Relaxed point defects in InGa2O3N (C2/m)

Each is one defect in a periodic cell, named by the atoms that it adds and removes. Nearby atoms may have rearranged, and its site needn't be the most stable one. Unless it was free, the lattice is the bulk crystal's, which may come from another functional.

Ga in place of one N atom (Ga25In12N11O36, charge +2), loosely relaxed in r2SCAN:
84
Lattice="0 -9.8278 0 8.7871 -4.9139 0.0479 -1.2098 0 11.2525" pbc="T T T"
O 5.342 -4.909 0.419
O 5.479 -11.412 0.478
O 5.512 -8.144 0.529
Ga 7.205 -4.839 0.524
Ga 7.513 -11.407 0.73
Ga 7.53 -8.141 0.825
N 0.766 -6.57 1.138
N 0.791 -3.264 1.153
N 0.803 -9.852 1.303
In 4.49 -9.79 1.414
In 4.413 -6.541 1.429
In 4.438 -3.253 1.392
O 7.159 -13.063 1.56
O 7.25 -6.414 1.63
O 7.327 -9.801 1.784
Ga 1.518 -1.715 1.906
Ga 1.377 -8.146 1.995
Ga 1.264 -4.926 1.976
O 3.226 -8.179 2.236
O 3.155 -4.896 2.194
O 3.298 -11.464 2.271
Ga 8.219 -5.303 2.851
Ga 7.01 -13.12 3.495
O 5.132 -9.809 3.489
O 5.023 -6.493 3.529
O 5.121 -3.372 3.48
Ga 7.032 -9.83 3.664
O 0.775 -1.466 3.804
O 0.939 -8.264 3.897
O 0.84 -4.911 3.851
In 4.063 -11.501 4.29
In 3.903 -8.173 4.279
In 3.69 -4.885 4.272
N 7.427 -11.546 4.486
Ga 6.61 -6.456 4.495
N 7.411 -8.206 4.583
Ga 0.67 -6.571 4.856
Ga 0.627 -3.253 4.853
Ga 1.097 -9.794 5.019
O 2.641 -3.158 5.043
O 2.664 -6.583 5.111
O 2.914 -9.86 5.155
O 4.947 -11.508 6.236
O 4.946 -8.132 6.213
O 4.769 -4.881 6.212
Ga 6.937 -11.54 6.43
Ga 6.968 -8.238 6.539
Ga 6.851 -5.05 6.471
N 0.158 -9.835 6.642
N 0.15 -6.572 6.738
N 0.194 -3.286 6.761
In 3.655 -3.255 7.043
In 3.893 -9.816 7.108
In 3.697 -6.554 7.053
O 6.785 -13.197 7.424
O 6.715 -9.874 7.466
Ga 0.588 -8.208 7.614
O 6.847 -6.606 7.599
Ga 0.574 -4.938 7.61
Ga 0.564 -1.635 7.632
O 2.497 -11.406 7.793
O 2.508 -8.225 7.793
O 2.464 -4.921 7.783
O 4.375 -6.542 9.108
O 4.37 -3.267 9.092
Ga 6.263 -13.081 9.239
O 4.414 -9.806 9.157
Ga 6.308 -9.822 9.33
Ga 6.251 -6.583 9.355
O 0.273 -8.221 9.483
O 0.304 -4.914 9.495
O 0.29 -1.61 9.511
In 3.006 -4.905 9.831
In 3.096 -11.435 9.876
In 3.116 -8.184 9.891
N 6.815 -11.47 10.116
N 6.799 -4.892 10.108
N 6.806 -8.198 10.194
Ga 0.011 -9.824 10.515
Ga 0.043 -6.569 10.47
Ga 0.034 -3.271 10.474
O 2.021 -9.803 10.841
O 2.032 -6.571 10.786
O 2.034 -3.235 10.789

Ga in place of one N atom (Ga25In12N11O36, charge +4), loosely relaxed in r2SCAN:
84
Lattice="0 -9.8278 0 8.7871 -4.9139 0.0479 -1.2098 0 11.2525" pbc="T T T"
O 5.332 -4.916 0.472
O 5.531 -11.525 0.558
O 5.531 -8.133 0.558
Ga 7.172 -4.913 0.594
Ga 7.537 -11.471 0.803
Ga 7.537 -8.182 0.802
N 0.779 -6.572 1.132
N 0.779 -3.263 1.131
N 0.84 -9.832 1.298
In 4.537 -9.828 1.413
In 4.306 -6.552 1.381
In 4.307 -3.278 1.381
O 7.312 -13.204 1.783
O 7.353 -9.826 1.805
O 7.314 -6.448 1.782
Ga 1.464 -8.118 1.921
Ga 1.465 -1.716 1.921
Ga 1.204 -4.917 1.982
O 3.093 -4.914 2.193
O 3.26 -11.446 2.259
O 3.258 -8.212 2.257
Ga 8.428 -4.916 2.91
O 5.15 -9.829 3.5
O 4.997 -6.471 3.467
O 4.999 -3.361 3.467
Ga 6.799 -13.032 3.653
Ga 7.051 -9.824 3.677
Ga 6.798 -6.614 3.658
O 0.801 -8.397 3.825
O 0.805 -1.437 3.826
O 0.771 -4.916 3.86
In 3.969 -11.477 4.285
In 3.971 -8.179 4.284
In 3.666 -4.913 4.257
N 7.417 -11.517 4.545
N 7.416 -8.133 4.547
Ga 0.647 -6.587 4.86
Ga 0.646 -3.241 4.859
Ga 1.117 -9.829 5.09
O 2.641 -6.623 5.067
O 2.64 -3.203 5.07
O 2.916 -9.825 5.186
O 4.968 -4.912 6.126
O 4.945 -11.527 6.204
O 4.945 -8.13 6.205
Ga 6.935 -11.47 6.485
Ga 6.935 -8.182 6.486
N 0.065 -9.832 6.638
N 0.159 -6.559 6.746
Ga 6.827 -4.913 6.69
N 0.159 -3.275 6.746
In 3.716 -6.573 7.031
In 3.715 -3.255 7.031
In 3.938 -9.828 7.126
O 6.783 -13.088 7.54
O 6.646 -9.826 7.454
O 6.781 -6.563 7.54
Ga 0.589 -8.187 7.634
Ga 0.616 -4.916 7.588
Ga 0.59 -1.645 7.635
O 2.523 -4.915 7.72
O 2.504 -11.41 7.78
O 2.503 -8.245 7.781
O 4.371 -6.551 9.094
O 4.37 -3.278 9.093
O 4.413 -9.827 9.186
Ga 6.246 -13.065 9.346
Ga 6.311 -9.824 9.342
Ga 6.246 -6.583 9.347
O 0.262 -8.234 9.495
O 0.295 -4.917 9.456
O 0.262 -1.6 9.495
In 3.047 -4.914 9.811
In 3.121 -11.449 9.883
In 3.121 -8.205 9.884
N 6.806 -11.457 10.177
N 6.806 -8.19 10.175
N 6.771 -4.909 10.17
Ga 0.033 -6.557 10.446
Ga 0.033 -3.275 10.446
Ga 0.012 -9.831 10.519
O 2.027 -6.572 10.745
O 2.028 -3.253 10.745
O 2.049 -9.826 10.854

Ga in place of one N atom (Ga25In12N11O36, charge +6), loosely relaxed in r2SCAN:
84
Lattice="0 -9.8278 0 8.7871 -4.9139 0.0479 -1.2098 0 11.2525" pbc="T T T"
O 5.221 -4.918 0.471
Ga 7.006 -4.911 0.506
O 5.605 -11.585 0.661
O 5.605 -8.071 0.669
Ga 7.567 -11.443 0.767
Ga 7.567 -8.212 0.767
N 0.767 -6.581 1.129
N 0.766 -3.253 1.129
N 1.065 -9.834 1.194
In 4.577 -9.828 1.429
In 4.236 -6.54 1.403
In 4.245 -3.289 1.404
O 7.412 -9.827 1.824
O 7.377 -13.372 1.877
Ga 1.535 -8.097 1.873
O 7.374 -6.275 1.881
Ga 1.538 -1.74 1.879
Ga 1.164 -4.916 1.996
O 3.054 -4.911 2.238
O 3.296 -11.445 2.307
O 3.291 -8.214 2.305
Ga -0.205 -9.831 2.573
Ga 6.743 -12.703 3.493
O 5.19 -9.828 3.515
Ga 6.729 -6.955 3.488
O 5.025 -6.448 3.479
O 5.037 -3.385 3.48
Ga 7.101 -9.826 3.698
O 0.616 -8.465 3.757
O 0.626 -1.375 3.758
O 0.745 -4.915 3.87
In 3.973 -11.462 4.322
In 3.968 -8.195 4.321
In 3.668 -4.913 4.29
N 7.444 -11.474 4.595
N 7.441 -8.174 4.593
Ga 0.664 -6.571 4.888
Ga 0.663 -3.253 4.882
O 2.627 -6.647 5.045
O 2.629 -3.179 5.046
Ga 1.043 -9.832 5.053
O 2.851 -9.827 5.159
O 4.959 -4.912 6.125
O 4.939 -11.502 6.225
O 4.937 -8.155 6.224
Ga 6.925 -11.471 6.526
Ga 6.924 -8.18 6.524
N 0.024 -9.832 6.624
Ga 6.799 -4.912 6.748
N 0.152 -3.26 6.749
N 0.154 -6.572 6.754
In 3.867 -9.828 7.128
In 3.727 -6.577 7.051
In 3.725 -3.251 7.05
O 6.724 -9.824 7.475
O 6.74 -13.082 7.556
Ga 0.598 -8.197 7.629
O 6.735 -6.568 7.556
Ga 0.598 -4.914 7.576
Ga 0.598 -1.635 7.628
O 2.518 -4.914 7.681
O 2.501 -11.415 7.791
O 2.501 -8.24 7.792
O 4.351 -6.532 9.129
O 4.352 -3.295 9.129
O 4.434 -9.828 9.177
Ga 6.313 -9.824 9.322
Ga 6.235 -13.065 9.357
Ga 6.235 -6.584 9.358
O 0.247 -8.25 9.48
O 0.384 -4.914 9.47
O 0.248 -1.584 9.479
In 2.934 -4.913 9.792
In 3.167 -11.454 9.894
In 3.169 -8.2 9.894
N 6.821 -11.45 10.16
N 6.82 -8.197 10.16
N 6.758 -4.909 10.193
Ga 0.037 -6.573 10.424
Ga 0.037 -3.257 10.426
Ga 0.04 -9.83 10.494
O 2.008 -6.619 10.768
O 2.01 -3.206 10.772
O 2.157 -9.825 10.857

Ga in place of one N atom (Ga25In12N11O36, charge -2), loosely relaxed in r2SCAN:
84
Lattice="0 -9.8278 0 8.7871 -4.9139 0.0479 -1.2098 0 11.2525" pbc="T T T"
O 5.467 -11.433 0.458
O 5.472 -8.221 0.461
O 5.482 -4.919 0.535
Ga 7.521 -11.401 0.739
Ga 7.522 -8.248 0.741
Ga 7.502 -4.911 0.863
N 0.736 -9.829 1.15
N 0.782 -6.525 1.11
N 0.783 -3.309 1.109
In 4.374 -3.259 1.349
In 4.387 -9.828 1.367
In 4.375 -6.57 1.356
O 7.236 -12.989 1.647
O 7.25 -6.659 1.659
O 7.247 -9.825 1.783
O 3.137 -11.433 2.036
Ga 1.24 -8.173 1.969
O 3.139 -8.222 2.039
Ga 1.305 -4.917 1.987
Ga 1.239 -1.658 1.965
O 3.192 -4.914 2.191
O 4.94 -6.69 3.405
O 4.924 -3.13 3.396
Ga 6.826 -12.851 3.544
O 4.955 -9.827 3.46
Ga 6.844 -6.792 3.553
Ga 6.845 -9.822 3.658
O 0.945 -4.916 3.828
O 1.256 -1.805 3.847
O 1.249 -8.032 3.851
In 3.621 -11.496 4.204
In 3.622 -8.155 4.205
In 3.94 -4.913 4.282
Ga 7.489 -4.902 4.398
N 7.439 -11.352 4.515
N 7.445 -8.293 4.516
Ga 0.691 -6.514 4.835
Ga 0.697 -3.318 4.838
Ga 0.879 -9.836 4.954
O 2.759 -9.826 5.213
O 2.739 -6.451 5.204
O 2.742 -3.373 5.206
O 4.908 -11.496 6.116
O 4.909 -8.164 6.119
O 4.86 -4.919 6.292
Ga 6.924 -11.502 6.401
Ga 6.926 -8.155 6.404
Ga 6.927 -4.914 6.582
N 0.182 -6.563 6.74
N 0.184 -3.275 6.742
N 0.292 -9.833 6.926
In 3.924 -9.83 7.043
In 3.8 -6.556 7.06
In 3.807 -3.276 7.062
O 6.671 -9.828 7.383
O 6.721 -13.056 7.535
O 6.731 -6.597 7.536
Ga 0.656 -4.919 7.591
Ga 0.673 -8.174 7.652
Ga 0.672 -1.662 7.655
O 2.584 -11.482 7.815
O 2.584 -8.176 7.816
O 2.52 -4.915 7.866
O 4.457 -9.829 9.098
O 4.438 -6.556 9.137
O 4.437 -3.276 9.14
Ga 6.364 -9.825 9.248
Ga 6.327 -13.092 9.356
Ga 6.326 -6.559 9.355
O 0.217 -4.917 9.445
O 0.257 -8.168 9.516
O 0.263 -1.666 9.519
In 3.163 -11.458 9.859
In 3.167 -8.198 9.861
In 3.207 -4.915 9.877
N 6.809 -11.432 10.139
N 6.81 -8.217 10.139
N 6.788 -4.911 10.195
Ga 0.032 -9.829 10.483
Ga 0.054 -6.534 10.475
Ga 0.053 -3.299 10.475
O 2.044 -9.825 10.695
O 2.067 -6.531 10.717
O 2.066 -3.298 10.716

Ga in place of one N atom (Ga25In12N11O36, charge +3, atomic moments summing to 0.8 μB), loosely relaxed in r2SCAN:
84
Lattice="0 -9.8278 0 8.7871 -4.9139 0.0479 -1.2098 0 11.2525" pbc="T T T"
O 5.309 -4.915 0.437
O 5.513 -11.469 0.524
Ga 7.147 -4.886 0.535
O 5.524 -8.127 0.555
Ga 7.527 -11.441 0.758
Ga 7.533 -8.128 0.835
N 0.768 -6.573 1.134
N 0.785 -3.256 1.142
N 0.864 -9.851 1.299
In 4.515 -9.803 1.413
In 4.351 -6.546 1.418
In 4.374 -3.269 1.392
O 7.248 -13.143 1.647
O 7.266 -6.393 1.736
O 7.354 -9.803 1.792
Ga 1.528 -1.728 1.907
Ga 1.412 -8.131 1.969
Ga 1.215 -4.919 1.977
O 3.11 -4.898 2.194
O 3.305 -11.457 2.275
O 3.237 -8.193 2.258
Ga 8.344 -5.166 2.816
Ga 6.93 -13.055 3.549
O 5.144 -9.813 3.492
O 4.994 -6.47 3.511
O 5.08 -3.376 3.476
Ga 7.041 -9.806 3.666
O 0.801 -1.452 3.804
O 0.823 -8.336 3.853
O 0.804 -4.905 3.861
Ga 6.694 -6.432 4.199
In 4.04 -11.493 4.296
In 3.944 -8.178 4.288
In 3.649 -4.899 4.265
N 7.418 -11.516 4.515
N 7.41 -8.155 4.574
Ga 0.651 -6.583 4.858
Ga 0.635 -3.238 4.861
Ga 1.113 -9.809 5.041
O 2.635 -6.617 5.088
O 2.642 -3.171 5.059
O 2.92 -9.847 5.164
O 4.948 -11.518 6.231
O 4.941 -8.145 6.216
O 4.845 -4.915 6.159
Ga 6.935 -11.515 6.462
Ga 6.951 -8.215 6.516
Ga 6.843 -5.001 6.515
N 0.128 -9.842 6.636
N 0.151 -6.573 6.746
N 0.18 -3.279 6.76
In 3.705 -6.572 7.042
In 3.697 -3.265 7.039
In 3.906 -9.826 7.119
O 6.777 -13.172 7.455
O 6.694 -9.855 7.466
O 6.79 -6.581 7.545
Ga 0.589 -8.206 7.624
Ga 0.595 -4.93 7.599
Ga 0.597 -1.641 7.632
O 2.494 -4.922 7.746
O 2.512 -11.416 7.794
O 2.504 -8.24 7.794
O 4.369 -6.544 9.104
O 4.372 -3.281 9.095
O 4.418 -9.816 9.174
Ga 6.263 -13.083 9.273
Ga 6.313 -9.82 9.34
Ga 6.251 -6.582 9.335
O 0.259 -8.235 9.488
O 0.316 -4.914 9.48
O 0.268 -1.604 9.497
In 3 -4.911 9.819
In 3.125 -11.445 9.886
In 3.127 -8.194 9.894
N 6.813 -11.47 10.135
N 6.783 -4.904 10.138
N 6.802 -8.187 10.191
Ga 0.011 -9.831 10.519
Ga 0.038 -6.568 10.458
Ga 0.029 -3.268 10.459
O 2.044 -9.818 10.846
O 2.024 -6.581 10.773
O 2.029 -3.233 10.773

Ga in place of one N atom (Ga25In12N11O36, charge +5, atomic moments summing to 0.6 μB), loosely relaxed in r2SCAN:
84
Lattice="0 -9.8278 0 8.7871 -4.9139 0.0479 -1.2098 0 11.2525" pbc="T T T"
O 5.253 -4.917 0.466
Ga 7.055 -4.912 0.524
O 5.571 -11.561 0.61
O 5.571 -8.097 0.612
Ga 7.55 -11.467 0.794
Ga 7.55 -8.188 0.793
N 0.77 -6.583 1.132
N 0.769 -3.252 1.132
N 0.981 -9.833 1.239
In 4.563 -9.829 1.421
In 4.265 -6.547 1.397
In 4.268 -3.283 1.397
O 7.35 -13.305 1.829
O 7.393 -9.827 1.813
O 7.351 -6.346 1.83
Ga 1.511 -8.107 1.902
Ga 1.513 -1.728 1.903
Ga 1.169 -4.916 1.986
O 3.062 -4.913 2.216
O 3.287 -11.443 2.29
O 3.285 -8.215 2.287
Ga 8.496 -4.915 2.717
O 5.179 -9.829 3.506
O 5.012 -6.455 3.474
O 5.016 -3.376 3.474
Ga 6.788 -12.918 3.621
Ga 6.784 -6.734 3.621
Ga 7.081 -9.826 3.683
O 0.701 -8.427 3.778
O 0.705 -1.408 3.78
O 0.753 -4.915 3.866
In 3.988 -11.467 4.307
In 3.987 -8.19 4.306
In 3.657 -4.913 4.274
N 7.429 -11.495 4.571
N 7.427 -8.155 4.572
Ga 0.655 -6.583 4.872
Ga 0.654 -3.245 4.871
Ga 1.073 -9.83 5.056
O 2.634 -6.644 5.052
O 2.634 -3.182 5.054
O 2.88 -9.826 5.163
O 4.955 -4.912 6.12
O 4.943 -11.505 6.223
O 4.943 -8.151 6.224
Ga 6.935 -11.47 6.508
Ga 6.934 -8.183 6.508
N 0.049 -9.832 6.627
N 0.16 -6.57 6.749
Ga 6.814 -4.912 6.704
N 0.159 -3.263 6.748
In 3.723 -6.575 7.041
In 3.722 -3.252 7.041
In 3.882 -9.828 7.124
O 6.753 -13.088 7.54
O 6.716 -9.826 7.473
O 6.751 -6.562 7.54
Ga 0.597 -8.194 7.633
Ga 0.601 -4.916 7.578
Ga 0.598 -1.638 7.633
O 2.518 -4.915 7.691
O 2.502 -11.413 7.792
O 2.502 -8.241 7.793
O 4.357 -6.535 9.114
O 4.356 -3.292 9.113
O 4.428 -9.828 9.175
Ga 6.241 -13.065 9.345
Ga 6.312 -9.825 9.334
Ga 6.241 -6.584 9.345
O 0.242 -8.246 9.486
O 0.361 -4.915 9.469
O 0.243 -1.588 9.486
In 2.957 -4.913 9.796
In 3.156 -11.452 9.894
In 3.158 -8.202 9.894
N 6.811 -11.455 10.171
N 6.81 -8.193 10.17
N 6.761 -4.91 10.177
Ga 0.032 -6.569 10.436
Ga 0.032 -3.262 10.437
Ga 0.026 -9.83 10.513
O 2.013 -6.607 10.762
O 2.013 -3.219 10.764
O 2.113 -9.826 10.852

Ga in place of one N atom (Ga25In12N11O36, charge -1, atomic moments summing to 0.7 μB), loosely relaxed in r2SCAN:
84
Lattice="0 -9.8278 0 8.7871 -4.9139 0.0479 -1.2098 0 11.2525" pbc="T T T"
O 5.461 -11.435 0.475
O 5.464 -8.22 0.477
O 5.482 -4.918 0.528
Ga 7.521 -11.402 0.735
Ga 7.522 -8.246 0.74
Ga 7.501 -4.916 0.847
N 0.739 -9.832 1.149
N 0.786 -6.541 1.118
N 0.786 -3.295 1.118
In 4.372 -9.827 1.374
In 4.372 -6.568 1.356
In 4.374 -3.263 1.353
O 7.254 -13 1.641
O 7.258 -6.652 1.658
O 7.269 -9.826 1.777
Ga 1.239 -8.188 1.98
Ga 1.295 -4.917 1.976
Ga 1.24 -1.647 1.98
O 3.133 -11.444 2.113
O 3.131 -8.213 2.109
O 3.183 -4.913 2.177
O 4.966 -6.654 3.403
O 4.97 -3.173 3.397
Ga 6.883 -12.846 3.509
O 5.001 -9.826 3.452
Ga 6.875 -6.802 3.528
Ga 6.888 -9.824 3.646
O 0.959 -4.915 3.831
O 1.109 -8.159 3.89
O 1.104 -1.676 3.887
In 3.729 -11.484 4.219
In 3.718 -8.169 4.218
In 3.876 -4.913 4.255
N 7.455 -11.358 4.511
N 7.456 -8.291 4.513
Ga 7.381 -4.905 4.46
Ga 0.689 -6.529 4.833
Ga 0.691 -3.303 4.834
Ga 0.936 -9.832 4.963
O 2.72 -3.316 5.149
O 2.813 -9.828 5.201
O 2.717 -6.505 5.152
O 4.929 -11.514 6.129
O 4.927 -8.144 6.131
O 4.823 -4.915 6.26
Ga 6.935 -11.511 6.404
Ga 6.934 -8.146 6.407
Ga 6.895 -4.914 6.638
N 0.183 -6.563 6.735
N 0.184 -3.273 6.735
N 0.307 -9.832 6.834
In 3.765 -6.555 7.048
In 3.768 -3.273 7.049
In 3.951 -9.829 7.054
O 6.667 -9.826 7.381
O 6.753 -13.068 7.557
Ga 0.671 -8.175 7.634
O 6.758 -6.585 7.558
Ga 0.634 -4.917 7.592
Ga 0.67 -1.659 7.635
O 2.582 -11.464 7.804
O 2.582 -8.192 7.806
O 2.506 -4.913 7.847
O 4.459 -9.827 9.112
O 4.423 -6.554 9.122
O 4.423 -3.274 9.124
Ga 6.368 -9.824 9.254
Ga 6.305 -13.09 9.368
Ga 6.304 -6.56 9.368
O 0.218 -4.916 9.449
O 0.273 -8.185 9.495
O 0.277 -1.648 9.496
In 3.159 -11.455 9.861
In 3.162 -8.2 9.863
In 3.196 -4.913 9.874
N 6.814 -11.436 10.139
N 6.813 -8.211 10.143
N 6.786 -4.911 10.192
Ga 0.031 -9.83 10.484
Ga 0.056 -6.545 10.47
Ga 0.056 -3.286 10.471
O 2.043 -9.826 10.72
O 2.063 -6.536 10.719
O 2.063 -3.29 10.72

In in place of one O atom (Ga24In13N12O35, charge +1), loosely relaxed in r2SCAN:
84
Lattice="0 -9.8278 0 8.7871 -4.9139 0.0479 -1.2098 0 11.2525" pbc="T T T"
O 5.522 -11.473 0.588
O 5.504 -8.122 0.601
Ga 7.501 -11.466 0.873
Ga 7.505 -8.154 0.869
Ga 7.943 -4.899 1.016
N 1.037 -9.824 1.135
N 0.723 -6.56 1.217
N 0.734 -3.243 1.208
In 4.433 -9.822 1.447
In 4.3 -6.507 1.437
In 4.407 -3.344 1.442
O 7.327 -13.154 1.831
O 7.308 -9.805 1.83
O 7.291 -6.463 1.809
Ga 1.355 -8.14 2.046
Ga 1.171 -4.902 2.039
Ga 1.391 -1.678 2.04
O 3.245 -11.49 2.224
O 3.209 -8.192 2.248
O 3.068 -4.914 2.225
O 5.062 -9.823 3.509
O 5.024 -6.517 3.489
O 5.04 -3.299 3.528
Ga 6.929 -13.111 3.707
Ga 6.954 -9.814 3.701
Ga 6.909 -6.522 3.692
O 0.873 -1.615 3.842
O 0.854 -8.207 3.852
O 0.856 -4.909 3.906
In 3.863 -11.465 4.308
In 3.865 -8.184 4.312
In 3.754 -4.908 4.306
N 7.395 -11.462 4.529
N 7.394 -8.161 4.521
N 7.422 -4.909 4.546
Ga 0.671 -3.239 4.849
Ga 0.684 -9.829 4.86
Ga 0.668 -6.577 4.853
O 2.71 -9.824 5.136
O 2.69 -6.588 5.137
O 2.69 -3.229 5.138
O 4.895 -11.448 6.249
O 4.9 -8.209 6.24
O 4.892 -4.918 6.196
Ga 6.887 -11.486 6.418
Ga 6.889 -8.157 6.414
Ga 6.935 -4.91 6.421
N 0.213 -9.831 6.741
N 0.13 -6.618 6.724
N 0.131 -3.216 6.718
In 3.71 -9.828 7.069
In 3.784 -6.533 7.088
In 3.786 -3.298 7.088
O 6.73 -13.126 7.418
O 6.761 -6.52 7.418
O 6.867 -9.822 7.47
Ga 0.417 -4.914 7.455
O 2.376 -4.908 7.546
Ga 0.65 -8.209 7.603
Ga 0.648 -1.626 7.605
O 2.523 -11.493 7.89
O 2.52 -8.166 7.893
O 4.474 -9.84 9.092
O 4.623 -6.685 9.073
O 4.597 -3.194 9.114
Ga 6.545 -13.064 9.276
Ga 6.345 -9.83 9.312
Ga 6.54 -6.61 9.273
O -0.003 -8.289 9.433
O 0.023 -1.555 9.448
O 0.186 -4.933 9.464
In 2.255 -4.973 9.673
In 3.307 -11.506 9.905
In 3.326 -8.159 9.899
N 6.801 -11.439 10.225
N 6.814 -8.229 10.228
N 6.631 -4.926 10.296
Ga 0.319 -9.829 10.505
Ga -0.057 -6.647 10.569
Ga -0.03 -3.203 10.56
O 2.202 -9.831 10.714
In 4.535 -4.895 10.66
O 1.852 -6.865 10.849
O 1.893 -3.056 10.801

In in place of one O atom (Ga24In13N12O35, charge +3), loosely relaxed in r2SCAN:
84
Lattice="0 -9.8278 0 8.7871 -4.9139 0.0479 -1.2098 0 11.2525" pbc="T T T"
O 5.546 -4.917 0.533
O 5.535 -11.404 0.565
O 5.54 -8.261 0.564
Ga 7.524 -11.505 0.726
Ga 7.529 -8.15 0.726
Ga 7.535 -4.914 0.817
N 0.773 -9.833 1.1
N 0.773 -6.514 1.075
N 0.772 -3.318 1.075
In 4.254 -9.83 1.366
In 4.45 -6.571 1.38
In 4.446 -3.263 1.379
O 7.363 -13.085 1.834
O 7.354 -6.57 1.832
Ga 1.167 -8.176 1.938
Ga 1.431 -4.915 1.859
Ga 1.171 -1.658 1.939
O 3.084 -11.497 2.108
O 3.081 -8.162 2.104
O 3.238 -4.916 2.174
In 7.475 -9.83 2.919
O 4.908 -9.827 3.465
O 5.018 -6.615 3.463
O 5.021 -3.217 3.461
Ga 6.896 -13.06 3.701
Ga 6.896 -6.595 3.701
O 0.825 -4.917 3.738
O 0.842 -8.136 3.837
O 0.834 -1.7 3.835
In 3.569 -11.5 4.167
In 3.556 -8.158 4.166
In 3.899 -4.915 4.232
N 7.386 -4.912 4.511
N 7.326 -11.359 4.592
N 7.324 -8.292 4.597
Ga 0.593 -9.832 4.813
Ga 0.718 -6.524 4.852
Ga 0.723 -3.308 4.852
Ga 5.904 -9.821 5.041
O 2.561 -9.832 5.084
O 2.697 -6.487 5.13
O 2.701 -3.338 5.127
O 4.886 -11.274 5.994
O 4.875 -8.389 5.989
O 4.939 -4.918 6.128
Ga 6.935 -4.914 6.42
Ga 7.156 -11.531 6.572
Ga 7.168 -8.123 6.575
N 0.168 -9.833 6.748
N 0.282 -6.563 6.752
N 0.291 -3.273 6.753
In 3.636 -9.83 7.024
In 3.891 -6.569 7.01
In 3.894 -3.264 7.011
O 6.619 -13.096 7.405
O 6.754 -9.824 7.38
O 6.624 -6.559 7.405
Ga 0.718 -8.217 7.61
Ga 0.79 -4.919 7.612
Ga 0.722 -1.618 7.611
O 2.593 -11.511 7.788
O 2.591 -8.148 7.789
O 2.649 -4.916 7.784
O 4.435 -9.83 9.049
O 4.463 -6.568 9.091
O 4.462 -3.264 9.095
Ga 6.349 -13.117 9.309
Ga 6.311 -9.826 9.272
Ga 6.349 -6.535 9.308
O 0.256 -8.19 9.437
O 0.314 -4.918 9.435
O 0.259 -1.644 9.437
In 3.235 -11.471 9.874
In 3.237 -8.188 9.874
In 3.224 -4.917 9.866
N 6.822 -11.459 10.109
N 6.823 -8.192 10.108
N 6.817 -4.912 10.159
Ga 0.059 -9.831 10.445
Ga 0.087 -6.549 10.421
Ga 0.089 -3.283 10.421
O 2.085 -9.829 10.681
O 2.115 -6.561 10.741
O 2.115 -3.273 10.736

In in place of one O atom (Ga24In13N12O35, charge +5), loosely relaxed in r2SCAN:
84
Lattice="0 -9.8278 0 8.7871 -4.9139 0.0479 -1.2098 0 11.2525" pbc="T T T"
O 5.531 -4.919 0.505
Ga 7.476 -11.666 0.614
O 5.589 -11.356 0.615
O 5.588 -8.302 0.612
Ga 7.472 -7.988 0.612
Ga 7.524 -4.913 0.778
N 0.768 -9.834 1.091
N 0.639 -6.466 1.158
N 0.638 -3.376 1.161
In 4.194 -9.831 1.376
In 4.469 -6.574 1.387
In 4.473 -3.261 1.389
O 7.342 -13.122 1.812
O 7.344 -6.532 1.812
Ga 1.492 -4.922 1.878
Ga 1.137 -8.186 1.971
Ga 1.141 -1.651 1.971
O 3.054 -11.533 2.098
O 3.052 -8.131 2.096
O 3.266 -4.918 2.176
In 7.719 -9.818 3.04
O 4.932 -9.828 3.404
O 5.032 -6.618 3.459
O 5.032 -3.216 3.461
Ga 6.904 -13.076 3.694
Ga 6.905 -6.574 3.695
O 0.926 -4.915 3.791
O 0.839 -8.144 3.854
O 0.837 -1.691 3.853
In 3.593 -11.499 4.156
In 3.584 -8.159 4.156
In 3.92 -4.917 4.246
N 7.355 -11.347 4.524
N 7.358 -8.296 4.533
N 7.396 -4.91 4.508
Ga 0.614 -9.831 4.833
Ga 0.78 -6.555 4.891
Ga 0.79 -3.275 4.894
Ga 5.9 -9.824 4.973
O 2.602 -9.831 5.077
O 2.725 -6.505 5.142
O 2.732 -3.322 5.141
O 4.954 -11.266 5.984
O 4.944 -8.399 5.978
O 4.929 -4.92 6.139
Ga 6.93 -4.914 6.406
Ga 7.108 -11.515 6.571
Ga 7.119 -8.139 6.573
N 0.245 -6.573 6.746
N 0.254 -3.264 6.748
N 0.162 -9.833 6.751
In 3.671 -9.831 7.019
In 3.882 -6.562 7.026
In 3.888 -3.272 7.028
O 6.591 -13.099 7.379
O 6.784 -9.824 7.42
O 6.598 -6.557 7.378
Ga 0.715 -8.222 7.609
Ga 0.747 -4.919 7.607
Ga 0.719 -1.612 7.609
O 2.598 -11.506 7.771
O 2.594 -8.155 7.771
O 2.61 -4.916 7.789
O 4.429 -9.829 9.067
O 4.431 -6.568 9.119
O 4.43 -3.262 9.124
Ga 6.322 -13.141 9.259
Ga 6.298 -9.826 9.276
Ga 6.322 -6.512 9.257
O 0.287 -8.193 9.447
O 0.292 -1.645 9.448
O 0.322 -4.917 9.455
In 3.202 -11.468 9.867
In 3.202 -8.189 9.866
In 3.16 -4.915 9.873
N 6.835 -11.488 10.068
N 6.836 -8.162 10.069
N 6.821 -4.913 10.133
Ga 0.059 -9.832 10.436
Ga 0.067 -6.553 10.409
Ga 0.066 -3.281 10.409
O 2.093 -9.828 10.696
O 2.072 -6.574 10.789
O 2.073 -3.254 10.794
